Relaxed structures: Fm-3m CaSe(100) on P4/nmm BaHfN2(001)

5 cells of CaSe(100) on 5 of BaHfN2(001), with [03-1] along [120]; the film is strained by −1.5% and −1.5% in the plane and +0.7% along its normal. The learned potential PET-MAD placed the film on the substrate, for up to three pairs of terminations. DFT then relaxed up to 6 Å on each side of the interface, with the rest of the substrate held and the rest of the film rigid, and the same atoms of each slab alone.

The interface (30 Ba, 35 Ca, 30 Hf, 60 N and 35 Se atoms), relaxed in r2SCAN+rVV10:
190
Lattice="4.1228 8.2456 0 -8.2456 4.1228 0 0 0 57.6" pbc="T T F"
Ba 0.004 2.057 6.774
Ba -4.119 6.18 6.774
Ba 0.004 6.18 6.774
Ba -4.119 10.303 6.774
Ba 0.004 10.303 6.774
N -6.191 4.116 7.122
N -2.068 4.116 7.122
N 2.055 4.116 7.122
N -2.068 8.239 7.122
N 2.055 8.239 7.122
Hf -6.185 4.12 9.086
Hf -2.062 4.12 9.086
Hf 2.061 4.12 9.086
Hf -2.062 8.243 9.086
Hf 2.061 8.243 9.086
N -2.06 2.059 9.809
N -4.123 4.122 9.806
N 0 4.122 9.806
N -6.183 6.182 9.809
N -2.06 6.182 9.809
N 2.063 6.182 9.809
N -4.123 8.244 9.806
N 0 8.244 9.806
N 4.123 8.244 9.806
N -2.06 10.305 9.809
Hf -4.122 2.061 10.518
Hf 0.001 2.061 10.518
Hf -4.122 6.184 10.518
Hf 0.001 6.184 10.518
Hf -4.122 10.306 10.518
N -4.123 2.061 12.497
N 0 2.061 12.497
N -4.123 6.184 12.497
N 0 6.184 12.497
N -4.123 10.307 12.497
Ba -6.184 4.123 12.714
Ba -2.061 4.123 12.714
Ba 2.061 4.123 12.714
Ba -2.061 8.246 12.714
Ba 2.061 8.246 12.714
Ba -4.123 2.061 15.246
Ba 0 2.061 15.246
Ba -4.123 6.184 15.246
Ba 0 6.184 15.246
Ba -4.123 10.307 15.246
N -6.184 4.123 15.464
N -2.061 4.123 15.464
N 2.061 4.123 15.464
N -2.061 8.246 15.464
N 2.061 8.246 15.464
Hf -6.184 4.123 17.443
Hf -2.061 4.123 17.443
Hf 2.061 4.123 17.443
Hf -2.061 8.246 17.443
Hf 2.061 8.246 17.443
N 0 0 18.158
N -2.061 2.061 18.158
N -4.123 4.123 18.158
N 0 4.123 18.158
N -6.184 6.184 18.158
N -2.061 6.184 18.158
N 2.061 6.184 18.158
N -4.123 8.246 18.158
N 0 8.246 18.158
N -2.061 10.307 18.158
Hf -4.123 2.061 18.873
Hf 0 2.061 18.873
Hf -4.123 6.184 18.873
Hf 0 6.184 18.873
Hf -4.123 10.307 18.873
N -4.123 2.061 20.852
N 0 2.061 20.852
N -4.123 6.184 20.852
N 0 6.184 20.852
N -4.123 10.307 20.852
Ba -6.184 4.123 21.07
Ba -2.061 4.123 21.07
Ba 2.061 4.123 21.07
Ba -2.061 8.246 21.07
Ba 2.061 8.246 21.07
Ba -4.123 2.061 23.602
Ba 0 2.061 23.602
Ba -4.123 6.184 23.602
Ba 0 6.184 23.602
Ba -4.123 10.307 23.602
N -6.184 4.123 23.819
N -2.061 4.123 23.819
N 2.061 4.123 23.819
N -2.061 8.246 23.819
N 2.061 8.246 23.819
Hf -6.193 4.112 25.8
Hf -2.061 4.123 25.777
Hf 2.073 8.236 25.8
Hf -6.175 8.257 25.801
Hf -2.072 8.255 25.8
N -2.052 2.054 26.457
N -4.13 4.113 26.457
N 0.008 4.133 26.457
N -6.184 6.184 26.463
N -2.071 6.191 26.457
N 0 8.245 26.463
N 2.087 6.19 26.588
N -4.128 8.271 26.588
N -2.086 10.301 26.588
N -4.117 12.343 26.587
Hf -4.104 2.063 27.195
Hf -0.001 2.079 27.195
Hf -4.121 6.166 27.196
Hf -0.017 6.183 27.196
Hf -4.122 10.307 27.356
N 0.071 2.167 29.14
N -4.193 6.079 29.141
N -0.105 6.255 29.141
N 0.105 10.237 29.14
N -4.121 10.308 29.41
Ba -2.058 4.123 29.491
Ba -6.234 4.25 29.459
Ba -6.129 8.116 29.461
Ba 1.931 8.194 29.462
Ba -1.933 8.296 29.461
Ca -4.117 10.314 31.921
Se -7.817 4.925 32.71
Se 1.273 6.615 32.708
Se -4.537 7.46 32.709
Se -1.26 9.894 32.707
Se -2.054 4.132 32.855
Ca -2.5 1.262 32.977
Ca 0.816 3.686 32.979
Ca -4.924 4.579 32.975
Ca -1.607 7.002 32.978
Se -2.488 1.251 35.819
Se 0.828 3.698 35.82
Ca -2.054 4.132 35.843
Se -4.934 4.566 35.819
Ca -7.837 4.896 35.763
Ca 1.306 6.595 35.764
Se -1.619 7.013 35.82
Ca -4.515 7.491 35.764
Ca -1.29 9.916 35.763
Se -4.115 10.316 35.834
Ca -2.466 1.246 38.77
Ca 0.833 3.72 38.77
Se -2.053 4.132 38.77
Ca -4.939 4.545 38.77
Se -7.825 4.957 38.77
Se 1.245 6.606 38.77
Ca -1.641 7.018 38.77
Se -4.527 7.431 38.77
Se -1.229 9.904 38.77
Ca -4.115 10.316 38.77
Se -2.466 1.246 41.752
Se 0.833 3.72 41.752
Ca -2.053 4.132 41.752
Se -4.939 4.545 41.752
Ca -7.825 4.957 41.752
Ca 1.245 6.606 41.752
Se -1.641 7.018 41.752
Ca -4.527 7.431 41.752
Ca -1.229 9.904 41.752
Se -4.115 10.316 41.752
Ca -2.466 1.246 44.734
Ca 0.833 3.72 44.734
Se -2.053 4.132 44.734
Ca -4.939 4.545 44.734
Se -7.825 4.957 44.734
Se 1.245 6.606 44.734
Ca -1.641 7.018 44.734
Se -4.527 7.431 44.734
Se -1.229 9.904 44.734
Ca -4.115 10.316 44.734
Se -2.463 1.248 47.686
Se 0.835 3.721 47.686
Ca -2.047 4.135 47.724
Se -4.937 4.546 47.686
Ca -7.819 4.96 47.724
Ca 1.251 6.609 47.724
Se -1.638 7.02 47.686
Ca -4.521 7.433 47.724
Ca -1.223 9.907 47.724
Se -4.112 10.318 47.686
Ca -2.461 1.248 50.595
Ca 0.837 3.722 50.595
Ca -4.935 4.546 50.595
Ca -1.636 7.02 50.595
Ca -4.11 10.318 50.595
Se -2.049 4.134 50.715
Se -7.821 4.959 50.715
Se 1.25 6.608 50.715
Se -4.522 7.433 50.715
Se -1.224 9.906 50.715

The strained slab of Fm-3m CaSe(100) alone (35 Ca and 35 Se atoms), relaxed in r2SCAN+rVV10:
70
Lattice="4.1228 8.2456 0 -8.2456 4.1228 0 0 0 32" pbc="T T F"
Se -2.052 4.133 7.04
Se -7.824 4.958 7.04
Se 1.246 6.607 7.04
Se -4.526 7.431 7.04
Se -1.227 9.905 7.04
Ca -2.464 1.247 7.158
Ca 0.834 3.72 7.158
Ca -4.938 4.545 7.158
Ca -1.64 7.019 7.158
Ca -4.113 10.317 7.16
Ca -2.053 4.132 10.025
Ca -7.825 4.957 10.024
Ca 1.245 6.606 10.024
Ca -4.527 7.43 10.024
Ca -1.229 9.904 10.024
Se -2.466 1.247 10.066
Se 0.832 3.72 10.066
Se -4.94 4.545 10.066
Se -1.642 7.018 10.065
Se -4.115 10.316 10.066
Ca -2.468 1.246 13.016
Ca 0.831 3.72 13.016
Se -2.055 4.132 13.016
Ca -4.941 4.544 13.016
Se -7.827 4.957 13.016
Se 1.243 6.606 13.016
Ca -1.643 7.018 13.016
Se -4.529 7.43 13.016
Se -1.231 9.904 13.016
Ca -4.117 10.316 13.016
Se -2.468 1.246 15.998
Se 0.831 3.72 15.998
Ca -2.055 4.132 15.998
Se -4.941 4.544 15.998
Ca -7.827 4.957 15.998
Ca 1.243 6.606 15.998
Se -1.643 7.018 15.998
Ca -4.529 7.43 15.998
Ca -1.231 9.904 15.998
Se -4.117 10.316 15.998
Ca -2.468 1.246 18.979
Ca 0.831 3.72 18.979
Se -2.055 4.132 18.979
Ca -4.941 4.544 18.979
Se -7.827 4.957 18.979
Se 1.243 6.606 18.979
Ca -1.643 7.018 18.979
Se -4.529 7.43 18.979
Se -1.231 9.904 18.979
Ca -4.117 10.316 18.979
Se -2.465 1.248 21.931
Se 0.833 3.721 21.931
Se -4.939 4.546 21.931
Se -1.64 7.019 21.931
Se -4.114 10.318 21.931
Ca -2.049 4.135 21.969
Ca -7.821 4.959 21.969
Ca 1.249 6.608 21.969
Ca -4.523 7.433 21.969
Ca -1.225 9.907 21.969
Ca -2.463 1.248 24.841
Ca 0.835 3.722 24.841
Ca -4.937 4.546 24.841
Ca -1.638 7.02 24.841
Ca -4.112 10.318 24.841
Se -2.051 4.134 24.96
Se -7.822 4.959 24.96
Se 1.248 6.608 24.96
Se -4.524 7.432 24.96
Se -1.226 9.906 24.96
